Relaxed structures: Fd-3m TiW(110) [bcc (110)] on Pnma Ir2Si(010)

3 cells of TiW(110) on 2 of Ir2Si(010), with [1-1-2] along [001]; the film is strained by −1.6% and −4.1% in the plane and +3.2% along its normal. The learned potential PET-MAD placed the film on the substrate, for up to three pairs of terminations. DFT then relaxed up to 6 Å on each side of the interface, with the rest of the substrate held and the rest of the film rigid, and the same atoms of each slab alone.

The interface (48 Ir, 24 Si, 36 Ti and 36 W atoms), relaxed in r2SCAN+rVV10:
144
Lattice="0 7.6457 0 -10.5294 0 0 0 0 38.4" pbc="T T F"
Si -6.868 4.52 7.375
Si -1.603 4.52 7.375
Si -9.501 6.944 7.372
Si -4.236 6.944 7.372
Ir -10.441 1.531 7.485
Ir -5.177 1.531 7.485
Ir -7.811 2.288 7.484
Ir -2.546 2.288 7.484
Ir -9.691 4.392 7.46
Ir -4.426 4.392 7.46
Ir -7.061 7.077 7.46
Ir -1.796 7.077 7.46
Ir -8.771 0.502 9.427
Ir -3.506 0.502 9.427
Si -6.361 0.748 9.372
Si -1.097 0.748 9.372
Si -8.997 3.071 9.372
Si -3.733 3.071 9.372
Ir -6.141 3.322 9.431
Ir -0.877 3.322 9.431
Ir -8.015 5.404 9.406
Ir -2.75 5.404 9.406
Ir -5.381 6.066 9.409
Ir -0.117 6.066 9.409
Ir -10.413 1.551 11.362
Ir -5.148 1.551 11.362
Ir -7.782 2.275 11.362
Ir -2.518 2.275 11.362
Ir -9.672 4.373 11.39
Ir -4.408 4.373 11.39
Si -6.834 4.596 11.392
Si -1.57 4.596 11.392
Si -9.467 6.875 11.392
Si -4.202 6.875 11.392
Ir -7.042 7.098 11.389
Ir -1.777 7.098 11.389
Ir -8.756 0.579 13.354
Ir -3.498 0.574 13.362
Si -6.356 0.781 13.382
Si -1.099 0.782 13.375
Si -8.982 3.049 13.387
Si -3.735 3.044 13.369
Ir -6.128 3.243 13.372
Ir -0.843 3.247 13.363
Ir -8.017 5.356 13.378
Ir -2.758 5.356 13.369
Ir -5.388 6.119 13.371
Ir -0.123 6.118 13.371
Ir -2.546 2.306 15.337
Ir -4.425 4.409 15.348
Ir -7.05 7.089 15.335
Ir -1.792 7.074 15.347
Ir -10.427 1.504 15.373
Ir -5.157 1.516 15.383
Ir -7.805 2.301 15.377
Ir -9.675 4.426 15.364
Si -6.822 4.617 15.387
Si -1.544 4.63 15.351
Si -9.427 6.865 15.366
Si -4.169 6.864 15.383
Si -9.068 3.042 17.345
Si -3.709 3.089 17.338
Ir -0.927 3.275 17.308
Ir -8.745 0.54 17.373
Ir -3.472 0.56 17.387
Si -6.299 0.681 17.381
Si -1.03 0.761 17.377
Ir -6.142 3.201 17.366
Ir -2.753 5.421 17.449
Ir -5.433 6.031 17.4
Ir -8.036 5.344 17.474
Ir -0.16 6.08 17.458
Ti -7.737 1.944 19.441
Ti -5.105 2.012 19.44
W -10.382 1.962 19.528
W -2.487 2 19.502
Ti -0.958 4.586 19.522
Ti -4.413 7.059 19.502
Ti -1.783 7.097 19.51
Ti -8.861 4.462 19.624
W -6.184 4.575 19.632
W -9.644 7.057 19.626
W -7.033 7.073 19.563
W -3.587 4.468 19.662
Ti -8.736 0.729 21.809
W -6.104 0.728 21.846
W -3.486 0.711 21.811
Ti -0.856 0.71 21.822
W -7.005 3.246 21.836
Ti -1.741 3.26 21.821
Ti -5.259 5.816 21.844
W -9.629 3.261 21.874
Ti -4.373 3.259 21.875
W -10.526 5.795 21.854
Ti -7.886 5.818 21.868
W -2.63 5.816 21.851
W -10.501 1.987 24.123
Ti -7.847 1.996 24.121
Ti -5.236 1.98 24.137
W -2.603 1.996 24.127
W -3.492 4.528 24.15
Ti -0.852 4.551 24.149
W -9.635 7.093 24.136
W -6.995 7.082 24.147
Ti -4.356 7.079 24.136
Ti -1.738 7.092 24.135
Ti -8.771 4.539 24.155
W -6.125 4.546 24.15
Ti -8.756 0.714 26.443
W -6.122 0.715 26.443
W -3.484 0.719 26.444
Ti -0.848 0.723 26.444
W -9.631 3.264 26.443
W -6.994 3.268 26.444
Ti -4.357 3.272 26.444
Ti -1.737 3.263 26.443
W -10.504 5.816 26.444
Ti -7.867 5.82 26.444
Ti -5.247 5.811 26.443
W -2.612 5.812 26.443
Ti -7.874 1.985 28.713
Ti -5.238 1.998 28.715
Ti -8.748 4.547 28.715
Ti -0.855 4.534 28.713
Ti -4.364 7.082 28.713
Ti -1.728 7.096 28.715
W -10.51 1.982 28.757
W -2.604 2 28.757
W -6.113 4.549 28.757
W -3.491 4.53 28.757
W -9.623 7.097 28.757
W -7.001 7.079 28.757
W -6.117 0.712 30.88
W -3.479 0.712 30.875
W -9.627 3.26 30.88
W -6.989 3.26 30.875
W -10.499 5.809 30.875
W -2.608 5.809 30.88
Ti -8.738 0.732 31.073
Ti -0.86 0.705 31.08
Ti -4.37 3.254 31.08
Ti -1.718 3.281 31.073
Ti -7.88 5.802 31.08
Ti -5.228 5.83 31.073

The strained slab of Fd-3m TiW(110) [bcc (110)] alone (36 Ti and 36 W atoms), relaxed in r2SCAN+rVV10:
72
Lattice="0 7.6457 0 -10.5294 0 0 0 0 25.6" pbc="T T F"
Ti -7.885 1.953 6.972
Ti -5.221 2.006 6.972
Ti -0.865 4.502 6.972
Ti -8.731 4.554 6.972
Ti -4.375 7.051 6.972
Ti -1.712 7.103 6.972
W -10.509 1.954 7.227
W -2.598 2.005 7.226
W -3.489 4.503 7.227
W -6.108 4.553 7.226
W -9.617 7.102 7.226
W -6.999 7.051 7.227
W -6.109 0.72 9.347
W -3.488 0.69 9.347
W -6.998 3.239 9.347
W -9.619 3.269 9.347
W -10.508 5.787 9.347
W -2.599 5.817 9.347
Ti -8.747 0.714 9.37
Ti -0.85 0.696 9.371
Ti -4.36 3.245 9.371
Ti -1.727 3.262 9.37
Ti -7.87 5.793 9.371
Ti -5.237 5.811 9.37
Ti -7.854 1.996 11.635
Ti -5.253 1.963 11.636
Ti -8.762 4.512 11.636
Ti -0.835 4.545 11.635
Ti -4.345 7.093 11.635
Ti -1.743 7.061 11.636
W -10.5 1.981 11.652
W -2.607 1.979 11.653
W -6.117 4.527 11.653
W -3.48 4.529 11.652
W -9.627 7.076 11.653
W -6.99 7.078 11.652
Ti -8.753 0.702 13.95
W -6.118 0.703 13.951
W -3.48 0.707 13.951
Ti -0.844 0.711 13.952
W -9.628 3.252 13.951
W -6.99 3.256 13.951
Ti -4.354 3.259 13.952
Ti -1.733 3.251 13.95
W -10.5 5.804 13.951
Ti -7.864 5.808 13.952
Ti -5.243 5.799 13.95
W -2.608 5.8 13.951
Ti -7.87 1.973 16.221
Ti -5.234 1.986 16.222
Ti -8.744 4.535 16.222
Ti -0.851 4.521 16.221
Ti -4.361 7.07 16.221
Ti -1.724 7.083 16.222
W -10.507 1.969 16.265
W -2.6 1.988 16.264
W -6.11 4.536 16.264
W -3.487 4.518 16.265
W -9.62 7.085 16.264
W -6.997 7.066 16.265
W -6.114 0.7 18.387
W -3.475 0.7 18.382
W -9.623 3.248 18.387
W -6.985 3.248 18.382
W -10.495 5.797 18.382
W -2.604 5.797 18.387
Ti -8.734 0.72 18.581
Ti -0.857 0.693 18.588
Ti -4.366 3.241 18.588
Ti -1.714 3.269 18.581
Ti -7.876 5.79 18.588
Ti -5.224 5.817 18.581
